Relaxed crystal structures

Sr2Pt2In (C2/c), relaxed in PBE:
{"group": "C2/c", "cell": {"a": 10.429, "b": 6.04, "c": 8.407, "beta": 103.43}, "sites": [["Sr", "8f", 0.1478, 0.1427, 0.1471], ["Pt", "8f", 0.1379, 0.3612, 0.5027], ["In", "4e", 0, 0.6338, 0.25]]}

SrAuIn (Pnma), relaxed in PBE:
{"group": "Pnma", "cell": {"a": 7.779, "b": 4.817, "c": 8.663}, "sites": [["Sr", "4c", 0.0261, 0.25, 0.6836], ["Au", "4c", 0.2791, 0.25, 0.3829], ["In", "4c", 0.154, 0.25, 0.0653]]}

K3Au5In (Imma), relaxed in PBE:
{"group": "Imma", "cell": {"a": 5.671, "b": 20.013, "c": 8.575}, "sites": [["K", "8h", 0, 0.0862, 0.6209], ["K", "4e", 0, 0.25, 0.3806], ["Au", "4a", 0, 0, 0], ["Au", "8h", 0, 0.1448, 0.0367], ["Au", "8g", 0.25, 0.0635, 0.25], ["In", "4e", 0, 0.25, 0.8367]]}

Cs3Pt3In (C2/m), relaxed in PBE:
{"group": "C2/m", "cell": {"a": 9.673, "b": 16.685, "c": 7.071, "beta": 117.17}, "sites": [["Cs", "4g", 0, 0.2557, 0], ["Cs", "4h", 0, 0.1798, 0.5], ["Cs", "4i", 0.6291, 0, 0.2872], ["In", "4i", 0.1877, 0, 0.1321], ["Pt", "8j", 0.3665, 0.1274, 0.327], ["Pt", "4i", 0.0188, 0, 0.7017]]}

K4AuInSn3 (Cc), relaxed in PBE:
{"group": "Cc", "cell": {"a": 15.51, "b": 6.812, "c": 15.2, "beta": 123.04}, "sites": [["K", "4a", 0.242, 0.8541, 0.358], ["K", "4a", 0.7531, 0.8532, 0.1571], ["K", "4a", 0.0966, 0.1851, 0.5053], ["K", "4a", 0.9008, 0.1842, 1.0115], ["Au", "4a", -0.0079, 1.0242, 0.2578], ["In", "4a", 0.1195, 0.3664, 0.2969], ["Sn", "4a", 0.8816, 0.3779, 0.2209], ["Sn", "4a", 0.0282, 0.6704, 0.3746], ["Sn", "4a", 0.973, 0.6711, 0.1447]]}

K4LiInSn3 (Cc), relaxed in PBE:
{"group": "Cc", "cell": {"a": 15.374, "b": 6.989, "c": 15.181, "beta": 123.09}, "sites": [["K", "4a", 0.242, 0.8426, 0.358], ["K", "4a", 0.7411, 0.8393, 0.1507], ["K", "4a", 0.0915, 0.1973, 0.5056], ["K", "4a", 0.8921, 0.1964, 1.0042], ["Li", "4a", -0.0133, 1.0203, 0.2543], ["In", "4a", 0.1096, 0.3674, 0.2926], ["Sn", "4a", 0.8747, 0.3796, 0.2163], ["Sn", "4a", 0.0204, 0.6688, 0.3682], ["Sn", "4a", 0.9669, 0.6698, 0.1433]]}

Cs4AuInSn3 (Cc), relaxed in PBE:
{"group": "Cc", "cell": {"a": 16.892, "b": 6.941, "c": 16.549, "beta": 123.13}, "sites": [["Cs", "4a", 0.242, 0.8466, 0.358], ["Cs", "4a", 0.7531, 0.8509, 0.1607], ["Cs", "4a", 0.094, 0.1818, 0.5074], ["Cs", "4a", 0.9006, 0.1839, 0.013], ["Au", "4a", 0.9919, 0.0191, 0.2597], ["In", "4a", 0.1084, 0.3619, 0.2943], ["Sn", "4a", 0.8918, 0.3724, 0.228], ["Sn", "4a", 0.0261, 0.6652, 0.3669], ["Sn", "4a", 0.9731, 0.665, 0.1561]]}

Cs3MgInSn3 (Pmn21), relaxed in PBE:
{"group": "Pmn2_1", "cell": {"a": 7.723, "b": 6.837, "c": 14.354}, "sites": [["Cs", "2a", 0, 0.9365, 0.5], ["Cs", "2a", 0, 0.3467, 0.2647], ["Cs", "2a", 0, 0.332, 0.7338], ["Mg", "2a", 0, 0.1955, -0.0067], ["In", "2a", 0, 0.844, 0.1136], ["Sn", "2a", 0, 0.8254, 0.8826], ["Sn", "4b", 0.2046, 0.56, 0.0014]]}

LiZrPtIn (F-43m), relaxed in PBE:
{"group": "F-43m", "cell": {"a": 6.544}, "sites": [["In", "4a", 0, 0, 0], ["Zr", "4b", 0.5, 0.5, 0.5], ["Pt", "4c", 0.25, 0.25, 0.25], ["Li", "4d", 0.75, 0.75, 0.75]]}

LiHfPtIn (F-43m), relaxed in PBE:
{"group": "F-43m", "cell": {"a": 6.515}, "sites": [["In", "4a", 0, 0, 0], ["Hf", "4b", 0.5, 0.5, 0.5], ["Pt", "4c", 0.25, 0.25, 0.25], ["Li", "4d", 0.75, 0.75, 0.75]]}

LiTaIrIn (F-43m), relaxed in PBE:
{"group": "F-43m", "cell": {"a": 6.357}, "sites": [["In", "4a", 0, 0, 0], ["Ta", "4b", 0.5, 0.5, 0.5], ["Ir", "4c", 0.25, 0.25, 0.25], ["Li", "4d", 0.75, 0.75, 0.75]]}
